Relaxed structures: V3Si on In2AsP(110)

The contact is strained to fit the semiconductor's face, in one or more orientations, and the learned potential PET-MAD chose the terminations. DFT then relaxed each cell, with the semiconductor's middle held.

A periodic cell with two interfaces (As24In48P28Si18V70), relaxed in r2SCAN:
188
Lattice="8.4958 0 0 0 12.0019 0 1.3866 -2.3542 36.9907" pbc="T T T"
In 4.248 0.047 1.062
In 8.496 0.047 1.062
P 2.124 1.5 1.062
P 6.372 1.5 1.062
In 4.248 6.048 1.062
In 8.496 6.048 1.062
P 2.124 7.501 1.062
P 6.372 7.501 1.062
In 2.124 2.953 3.186
In 6.372 2.953 3.186
As 4.248 4.501 3.186
As 8.496 4.501 3.186
In 2.124 8.954 3.186
In 6.372 8.954 3.186
As 4.248 10.502 3.186
As 8.496 10.502 3.186
In 4.248 0.047 5.309
In 8.496 0.047 5.309
P 2.124 1.5 5.309
P 6.372 1.5 5.309
In 4.248 6.048 5.309
In 8.496 6.048 5.309
P 2.124 7.501 5.309
P 6.372 7.501 5.309
In 2.091 2.94 7.421
In 6.361 2.923 7.412
As 4.232 4.434 7.38
In 2.172 9 7.394
In 6.324 9.024 7.392
As 8.498 10.481 7.402
As 8.477 4.492 7.468
As 4.233 10.609 7.569
In 4.292 5.996 9.438
P 6.36 7.503 9.439
In 8.461 0.066 9.464
P 6.322 1.497 9.536
P 2.206 7.474 9.459
P 2.001 1.641 9.606
In 8.49 6.065 9.58
In 4.107 0.226 9.733
In 6.885 3.06 11.522
In 2.32 8.438 11.826
In 0.657 10.826 11.827
As 4.995 4.991 11.86
In 1.21 2.561 12.026
In 6.343 7.614 12.034
In 0.489 6.014 12.403
As 3.977 -0.515 12.755
As 6.372 10.232 12.798
P 3.66 1.911 13.095
In 2.865 4.756 13.41
In 6.479 0.984 13.531
P 1.287 0.42 13.962
As 7.283 4.64 14
P 4.235 8.455 13.95
P 8.71 8.6 14.143
V 5.117 3.279 14.234
V 2.341 10.118 14.155
V 5.301 6.249 14.274
V 2.099 7.201 14.43
V 8.01 10.842 14.464
V 5.101 10.564 15.117
V 3.673 0.562 15.161
V 2.302 2.509 15.155
V 6.481 8.6 15.212
V 0.884 4.622 15.405
V 7.973 6.664 15.395
V 3.785 5.143 15.975
V 3.639 8.057 16.127
V 0.868 -0.019 16.179
V 6.598 1.13 16.171
V 6.449 4.111 16.178
V 0.972 9.15 16.242
Si 4.423 2.596 16.74
Si 5.792 6.605 16.824
Si 3.037 10.595 16.806
Si 7.232 10.6 16.844
Si 8.702 2.592 16.865
Si 1.628 6.603 16.88
V 5.136 0.102 17.512
V 2.325 4.062 17.548
V 2.351 1.139 17.561
V 7.998 5.093 17.597
V 7.911 8.087 17.612
V 5.165 9.127 17.566
V 7.968 0.615 18.442
V 6.539 2.58 18.4
V 5.127 4.599 18.406
V 3.726 6.596 18.437
V 2.307 8.611 18.451
V 0.919 10.626 18.458
V 3.723 2.087 19.243
V 3.751 -0.862 19.268
V 0.903 3.108 19.273
V 0.884 6.075 19.281
V 6.552 7.112 19.27
V 6.547 10.108 19.273
Si 1.612 0.625 20.029
Si 5.855 0.618 20.023
Si 3.015 4.591 19.999
Si 7.234 4.569 20.018
Si 4.429 8.607 19.99
Si 8.665 8.608 20.026
V 5.121 6.087 20.74
V 2.302 7.123 20.735
V 2.306 10.103 20.745
V 7.978 -0.862 20.781
V 7.966 2.069 20.767
V 5.139 3.091 20.778
V 5.142 10.604 21.527
V 3.759 0.639 21.631
V 2.288 2.586 21.619
V 0.875 4.599 21.555
V 7.954 6.592 21.576
V 6.532 8.566 21.576
V 3.748 5.13 22.434
V 3.736 8.071 22.438
V 0.884 9.12 22.427
V 0.9 0.057 22.511
V 6.554 1.102 22.538
V 6.503 4.055 22.466
Si 3.176 -1.352 23.049
Si 7.085 -1.414 23.086
Si 1.581 6.616 23.134
Si 8.644 2.647 23.222
Si 5.833 6.557 23.184
Si 4.454 2.616 23.256
V 2.306 1.366 23.913
V 2.189 4.119 23.854
V 8.013 5.191 23.874
V 7.912 7.984 24.008
V 5.257 8.978 23.962
V 5.127 0.113 24.09
V 8.14 0.518 24.65
V 2.269 8.747 24.595
V 3.642 6.58 24.717
P 8.896 10.175 24.688
V 5.101 4.625 24.829
V 6.587 2.624 24.87
P 3.979 -1.611 25.335
V 6.658 10.111 25.541
V 9.449 6.17 25.597
V 6.513 6.922 25.639
V 3.649 2.429 25.706
V 9.295 3.276 25.855
P 2.817 4.595 26.038
P 7.361 4.688 26.074
As 1.597 1.006 26.266
V 8.704 8.616 26.483
As 2.511 7.842 26.784
In 7.295 0.328 27.244
As 5.473 2.348 27.282
In 3.871 0.052 27.403
In 4.566 6.294 27.538
As 6.322 8.661 27.459
In 8.198 6.58 28.129
In 1.361 3.355 29.032
In 1.167 9.412 29.269
P 3.479 5.151 29.543
P 3.38 -1.037 29.614
P 7.777 -0.732 29.553
In 5.557 3.723 29.623
In 5.662 9.845 29.741
P 7.815 4.891 29.863
In 3.511 0.599 31.681
In 7.759 0.599 31.681
As 1.387 2.147 31.681
As 5.635 2.147 31.681
In 3.511 6.6 31.681
In 7.759 6.6 31.681
As 1.387 8.148 31.681
As 5.635 8.148 31.681
P 3.511 -0.854 33.805
P 7.759 -0.854 33.805
In 1.387 3.694 33.805
In 5.635 3.694 33.805
P 3.511 5.147 33.805
P 7.759 5.147 33.805
In 1.387 9.695 33.805
In 5.635 9.695 33.805
In 3.511 0.599 35.929
In 7.759 0.599 35.929
As 1.387 2.147 35.929
As 5.635 2.147 35.929
In 3.511 6.6 35.929
In 7.759 6.6 35.929
As 1.387 8.148 35.929
As 5.635 8.148 35.929
